Relaxed structures: P63/mmc WS2(0001) on P63mc CdSe(10-10)

7 cells of WS2(0001) on 2 of CdSe(10-10), with [1-540] along [1-21-3]; the film is strained by +3.3% and −2.9% in the plane and +0.6% along its normal. The learned potential PET-MAD placed the film on the substrate, for up to three pairs of terminations. DFT then relaxed up to 6 Å on each side of the interface, with the rest of the substrate held and the rest of the film rigid, and the same atoms of each slab alone.

The strained slab of P63/mmc WS2(0001) alone (56 S and 28 W atoms), relaxed in r2SCAN+rVV10:
84
Lattice="4.3285 7.0487 0 -4.3285 7.0487 0 0 0 35.84" pbc="T T F"
S 1.444 3.457 7.018
S -1.03 5.471 7.018
S 2.062 6.478 7.018
S -3.503 7.485 7.019
S -0.411 8.492 7.018
S 2.681 9.498 7.018
S 0.207 11.512 7.018
W -0.396 3.782 8.578
W 2.696 4.788 8.578
W -2.869 5.796 8.578
W 0.222 6.803 8.578
W 3.314 7.809 8.579
W -2.251 8.816 8.578
W 0.841 9.823 8.578
S 1.444 3.457 10.136
S -1.029 5.471 10.136
S 2.063 6.478 10.136
S -3.502 7.485 10.136
S -0.41 8.492 10.136
S 2.681 9.499 10.136
S 0.208 11.513 10.136
S 0.164 2.161 13.206
S -2.309 4.175 13.206
S 0.783 5.182 13.206
S -1.691 7.196 13.206
S 1.401 8.203 13.206
S -1.073 10.217 13.206
S -0.454 13.238 13.206
W -0.466 3.849 14.768
W 2.626 4.856 14.768
W -2.939 5.863 14.768
W 0.153 6.87 14.768
W 3.245 7.877 14.768
W -2.321 8.884 14.768
W 0.771 9.891 14.768
S 0.162 2.162 16.33
S -2.311 4.176 16.33
S 0.78 5.183 16.33
S -1.693 7.197 16.33
S 1.399 8.204 16.33
S -1.075 10.218 16.33
S -0.456 13.239 16.33
S -0.469 3.844 19.455
S 2.623 4.851 19.455
S -2.942 5.858 19.455
S 0.15 6.865 19.455
S 3.241 7.872 19.455
S -2.324 8.879 19.455
S 0.768 9.886 19.455
W 0.161 2.157 21.015
W -2.312 4.171 21.015
W 0.78 5.178 21.015
W -1.694 7.192 21.015
W 1.398 8.198 21.015
W -1.075 10.212 21.015
W -0.457 13.233 21.015
S -0.468 3.843 22.575
S 2.624 4.85 22.575
S -2.941 5.857 22.575
S 0.151 6.864 22.575
S 3.242 7.871 22.575
S -2.323 8.878 22.575
S 0.769 9.885 22.575
S 0.167 2.149 25.635
S -2.306 4.163 25.635
S 0.786 5.17 25.635
S -1.688 7.184 25.635
S 1.404 8.191 25.635
S -1.069 10.205 25.635
S -0.451 13.226 25.635
W -0.464 3.837 27.196
W 2.628 4.843 27.196
W -2.937 5.851 27.196
W 0.155 6.857 27.196
W 3.246 7.864 27.196
W -2.319 8.871 27.196
W 0.773 9.878 27.196
S 0.165 2.151 28.758
S -2.309 4.165 28.758
S 0.783 5.171 28.758
S -1.69 7.185 28.758
S 1.401 8.192 28.758
S -1.072 10.206 28.758
S -0.454 13.227 28.758
